Relaxed structures from a DFT study of CH2CCC adsorbed on Sc/Si-terminated ScSi(010) (axes c < a < b)

They can include metastable forms and reference structures, such as a clean host or a free molecule. Learned potentials proposed many of the starting structures, and made any amorphous part.

A slab (C4H2Sc32Si32), relaxed in rev-vdW-DF2 with the first 32 atoms held:
70
Lattice="10.8048 0 0 -0.896 10.7675 0 0 0 25" pbc="T T F"
Sc 0.619 0.673 6
Sc 6.022 0.673 6
Sc 3.096 3.365 6
Sc 8.499 3.365 6
Sc 0.171 6.057 6
Sc 5.574 6.057 6
Sc 2.648 8.749 6
Sc 8.051 8.749 6
Si 3.321 0.673 6.562
Si 8.723 0.673 6.562
Si 0.395 3.365 6.562
Si 5.798 3.365 6.562
Si 2.873 6.057 6.562
Si 8.275 6.057 6.562
Si -0.053 8.749 6.562
Si 5.35 8.749 6.562
Si 4.559 2.019 8.182
Si 9.961 2.019 8.182
Si 1.634 4.711 8.182
Si 7.036 4.711 8.182
Si 4.111 7.403 8.182
Si 9.514 7.403 8.182
Si 1.186 10.095 8.182
Si 6.588 10.095 8.182
Sc 1.858 2.019 8.744
Sc 7.26 2.019 8.744
Sc 4.335 4.711 8.744
Sc 9.738 4.711 8.744
Sc 1.41 7.403 8.744
Sc 6.812 7.403 8.744
Sc 3.887 10.095 8.744
Sc 9.289 10.095 8.744
Sc 4.569 2.068 10.939
Sc 1.621 4.673 10.941
Sc 7.002 4.727 10.948
Sc 4.132 7.382 10.931
Sc 9.461 7.405 10.931
Sc 1.178 10.117 10.909
Sc 6.649 10.098 10.945
Sc 9.992 1.997 10.962
Si 9.703 4.693 11.441
Si 3.953 10.167 11.408
Si 7.284 2.031 11.489
Si 4.313 4.722 11.546
Si 1.342 7.37 11.456
Si 1.875 2.006 11.552
Si 6.795 7.421 11.554
Si 9.32 10.075 11.568
Si 2.706 8.757 12.761
Si 0.059 6.033 13.012
Si 6.058 0.694 13.133
Si 0.65 0.665 13.201
Si 3.124 3.334 13.176
Si 8.524 3.377 13.164
Si 5.53 6.073 13.217
Si 8.074 8.752 13.233
Sc 8.739 0.692 13.608
Sc 5.82 3.365 13.595
Sc 8.26 6.054 13.597
Sc 5.257 8.788 13.632
Sc 3.37 0.509 13.675
Sc 0.445 3.46 13.663
Sc 2.713 6.042 13.742
Sc 0.203 8.66 13.804
C 2.483 9.273 14.619
C 2.119 8.07 15.169
C 1.373 7.034 15.437
C 1.451 5.64 15.754
H 0.483 5.133 15.89
H 2.173 5.351 16.535

A slab (C4H2Sc32Si32), relaxed in rev-vdW-DF2 with the first 32 atoms held:
70
Lattice="10.8048 0 0 -0.896 10.7675 0 0 0 25" pbc="T T F"
Sc 0.619 0.673 6
Sc 6.022 0.673 6
Sc 3.096 3.365 6
Sc 8.499 3.365 6
Sc 0.171 6.057 6
Sc 5.574 6.057 6
Sc 2.648 8.749 6
Sc 8.051 8.749 6
Si 3.321 0.673 6.562
Si 8.723 0.673 6.562
Si 0.395 3.365 6.562
Si 5.798 3.365 6.562
Si 2.873 6.057 6.562
Si 8.275 6.057 6.562
Si -0.053 8.749 6.562
Si 5.35 8.749 6.562
Si 4.559 2.019 8.182
Si 9.961 2.019 8.182
Si 1.634 4.711 8.182
Si 7.036 4.711 8.182
Si 4.111 7.403 8.182
Si 9.514 7.403 8.182
Si 1.186 10.095 8.182
Si 6.588 10.095 8.182
Sc 1.858 2.019 8.744
Sc 7.26 2.019 8.744
Sc 4.335 4.711 8.744
Sc 9.738 4.711 8.744
Sc 1.41 7.403 8.744
Sc 6.812 7.403 8.744
Sc 3.887 10.095 8.744
Sc 9.289 10.095 8.744
Sc 4.59 2.023 10.95
Sc 9.935 2.025 10.894
Sc 1.639 4.741 10.932
Sc 7.045 4.704 10.95
Sc 4.112 7.41 10.938
Sc 9.516 7.365 10.948
Sc 1.196 10.078 10.937
Sc 6.55 10.094 10.948
Si 1.905 2.08 11.429
Si 9.212 10.028 11.437
Si 7.256 2.002 11.535
Si 4.339 4.714 11.501
Si 9.752 4.703 11.518
Si 1.402 7.401 11.537
Si 6.815 7.402 11.508
Si 3.874 10.115 11.53
Si 0.591 0.674 12.732
Si 2.697 8.742 13.114
Si 6.008 0.668 13.223
Si 3.112 3.358 13.156
Si 8.501 3.367 13.155
Si 0.174 6.022 13.176
Si 5.574 6.052 13.174
Si 8.075 8.748 13.185
Sc 5.798 3.364 13.606
Sc 2.869 6.062 13.611
Sc 8.278 6.054 13.599
Sc 5.366 8.741 13.601
Sc 8.874 0.713 13.654
Sc 0.399 3.218 13.655
Sc 3.085 0.604 13.791
Sc 0.046 8.804 13.82
C 0.486 1.175 14.596
C 1.115 0.129 15.221
C 1.011 9.957 15.629
C 1.012 8.579 15.986
H 1.98 8.105 16.174
H 0.239 8.269 16.705

A slab (C4H2Sc32Si32), relaxed in rev-vdW-DF2 with the first 32 atoms held:
70
Lattice="10.8048 0 0 -0.896 10.7675 0 0 0 25" pbc="T T F"
Sc 0.619 0.673 6
Sc 6.022 0.673 6
Sc 3.096 3.365 6
Sc 8.499 3.365 6
Sc 0.171 6.057 6
Sc 5.574 6.057 6
Sc 2.648 8.749 6
Sc 8.051 8.749 6
Si 3.321 0.673 6.562
Si 8.723 0.673 6.562
Si 0.395 3.365 6.562
Si 5.798 3.365 6.562
Si 2.873 6.057 6.562
Si 8.275 6.057 6.562
Si -0.053 8.749 6.562
Si 5.35 8.749 6.562
Si 4.559 2.019 8.182
Si 9.961 2.019 8.182
Si 1.634 4.711 8.182
Si 7.036 4.711 8.182
Si 4.111 7.403 8.182
Si 9.514 7.403 8.182
Si 1.186 10.095 8.182
Si 6.588 10.095 8.182
Sc 1.858 2.019 8.744
Sc 7.26 2.019 8.744
Sc 4.335 4.711 8.744
Sc 9.738 4.711 8.744
Sc 1.41 7.403 8.744
Sc 6.812 7.403 8.744
Sc 3.887 10.095 8.744
Sc 9.289 10.095 8.744
Sc 4.547 2.007 10.929
Sc 9.962 2.022 10.944
Sc 7.033 4.695 10.935
Sc 9.513 7.414 10.925
Sc 1.187 10.118 10.934
Sc 6.592 10.067 10.935
Sc 1.637 4.728 10.951
Sc 4.122 7.385 10.952
Si 1.422 7.43 11.446
Si 1.843 2.039 11.526
Si 7.261 2.002 11.469
Si 4.334 4.699 11.514
Si 9.734 4.718 11.523
Si 6.818 7.376 11.522
Si 3.888 10.078 11.496
Si 9.292 10.103 11.511
Si 0.191 6.163 13.039
Si 6.029 0.656 13.144
Si 3.112 3.336 13.127
Si 8.466 3.302 13.112
Si 0.616 0.705 13.181
Si 5.578 6.036 13.177
Si 2.649 8.723 13.151
Si 8.055 8.728 13.163
Sc 3.334 0.654 13.58
Sc 8.716 0.662 13.586
Sc 5.801 3.334 13.574
Sc 5.345 8.742 13.587
Sc -0.048 8.768 13.581
Sc 8.341 5.981 13.736
Sc 0.396 3.528 13.808
Sc 2.835 5.985 13.76
C 9.761 5.054 15.151
C 1.403 4.597 15.643
C 0.069 4.792 15.757
H 3.527 4.801 15.853
C 2.534 5.221 16.105
H 2.52 5.927 16.943

A slab (C4H2Sc32Si32), relaxed in rev-vdW-DF2 with the first 32 atoms held:
70
Lattice="10.8048 0 0 -0.896 10.7675 0 0 0 25" pbc="T T F"
Sc 0.619 0.673 6
Sc 6.022 0.673 6
Sc 3.096 3.365 6
Sc 8.499 3.365 6
Sc 0.171 6.057 6
Sc 5.574 6.057 6
Sc 2.648 8.749 6
Sc 8.051 8.749 6
Si 3.321 0.673 6.562
Si 8.723 0.673 6.562
Si 0.395 3.365 6.562
Si 5.798 3.365 6.562
Si 2.873 6.057 6.562
Si 8.275 6.057 6.562
Si -0.053 8.749 6.562
Si 5.35 8.749 6.562
Si 4.559 2.019 8.182
Si 9.961 2.019 8.182
Si 1.634 4.711 8.182
Si 7.036 4.711 8.182
Si 4.111 7.403 8.182
Si 9.514 7.403 8.182
Si 1.186 10.095 8.182
Si 6.588 10.095 8.182
Sc 1.858 2.019 8.744
Sc 7.26 2.019 8.744
Sc 4.335 4.711 8.744
Sc 9.738 4.711 8.744
Sc 1.41 7.403 8.744
Sc 6.812 7.403 8.744
Sc 3.887 10.095 8.744
Sc 9.289 10.095 8.744
Sc 9.946 2.027 10.935
Sc 7.032 4.71 10.938
Sc 4.136 7.385 10.906
Sc 1.174 10.109 10.937
Sc 6.596 10.094 10.942
Sc 4.539 2.023 10.962
Sc 1.639 4.709 10.958
Sc 9.515 7.418 10.96
Si 3.924 10.125 11.439
Si 1.855 2.029 11.525
Si 7.239 2.015 11.507
Si 4.323 4.701 11.532
Si 9.741 4.726 11.509
Si 1.385 7.365 11.454
Si 6.827 7.407 11.516
Si 9.279 10.095 11.515
Si 2.691 8.727 12.826
Si 0.564 0.72 13.092
Si 5.597 6.032 13.119
Si 5.971 0.655 13.174
Si 3.084 3.354 13.213
Si 8.487 3.372 13.166
Si 0.19 6.099 13.175
Si 8.053 8.755 13.187
Sc 8.687 0.68 13.593
Sc 5.794 3.348 13.604
Sc 0.374 3.392 13.599
Sc 8.291 6.059 13.598
Sc 5.264 8.703 13.695
Sc 3.195 0.466 13.811
Sc 2.918 6.213 13.753
Sc 0.074 8.862 13.774
C 3.385 7.958 15.344
C 2.362 8.939 15.407
C 1.396 9.772 15.422
C 4.588 8.17 16.014
H 5.323 7.361 16.091
H 4.752 9.039 16.666

A slab (C4H2Sc32Si32), relaxed in rev-vdW-DF2 with the first 32 atoms held:
70
Lattice="10.8048 0 0 -0.896 10.7675 0 0 0 25" pbc="T T F"
Sc 0.619 0.673 6
Sc 6.022 0.673 6
Sc 3.096 3.365 6
Sc 8.499 3.365 6
Sc 0.171 6.057 6
Sc 5.574 6.057 6
Sc 2.648 8.749 6
Sc 8.051 8.749 6
Si 3.321 0.673 6.562
Si 8.723 0.673 6.562
Si 0.395 3.365 6.562
Si 5.798 3.365 6.562
Si 2.873 6.057 6.562
Si 8.275 6.057 6.562
Si -0.053 8.749 6.562
Si 5.35 8.749 6.562
Si 4.559 2.019 8.182
Si 9.961 2.019 8.182
Si 1.634 4.711 8.182
Si 7.036 4.711 8.182
Si 4.111 7.403 8.182
Si 9.514 7.403 8.182
Si 1.186 10.095 8.182
Si 6.588 10.095 8.182
Sc 1.858 2.019 8.744
Sc 7.26 2.019 8.744
Sc 4.335 4.711 8.744
Sc 9.738 4.711 8.744
Sc 1.41 7.403 8.744
Sc 6.812 7.403 8.744
Sc 3.887 10.095 8.744
Sc 9.289 10.095 8.744
Sc 4.556 2.019 10.938
Sc 9.94 2.022 10.939
Sc 7.052 4.703 10.915
Sc 4.115 7.405 10.947
Sc 9.534 7.405 10.936
Sc 1.178 10.078 10.927
Sc 1.642 4.713 10.951
Sc 6.578 10.108 10.951
Si 1.848 2.016 11.468
Si 7.241 2.025 11.532
Si 4.343 4.704 11.513
Si 9.749 4.713 11.518
Si 1.422 7.388 11.521
Si 6.83 7.415 11.458
Si 3.882 10.094 11.516
Si 9.277 10.095 11.493
Si 5.669 6.047 13.016
Si 0.607 0.679 13.145
Si 3.046 3.339 13.093
Si 8.031 8.747 13.149
Si 2.623 8.756 13.112
Si 6.004 0.684 13.179
Si 8.479 3.368 13.177
Si 0.217 6.056 13.186
Sc 3.295 0.675 13.571
Sc 8.722 0.666 13.591
Sc 0.393 3.359 13.598
Sc 8.298 6.062 13.582
Sc -0.07 8.764 13.58
Sc 5.713 3.43 13.76
Sc 5.28 8.688 13.753
Sc 3.078 6.046 13.852
C 4.498 7.372 15.365
C 4.136 4.86 15.592
H 4.334 2.733 15.773
C 4.327 6.193 15.83
C 4.737 3.719 16.066
H 5.393 3.714 16.944
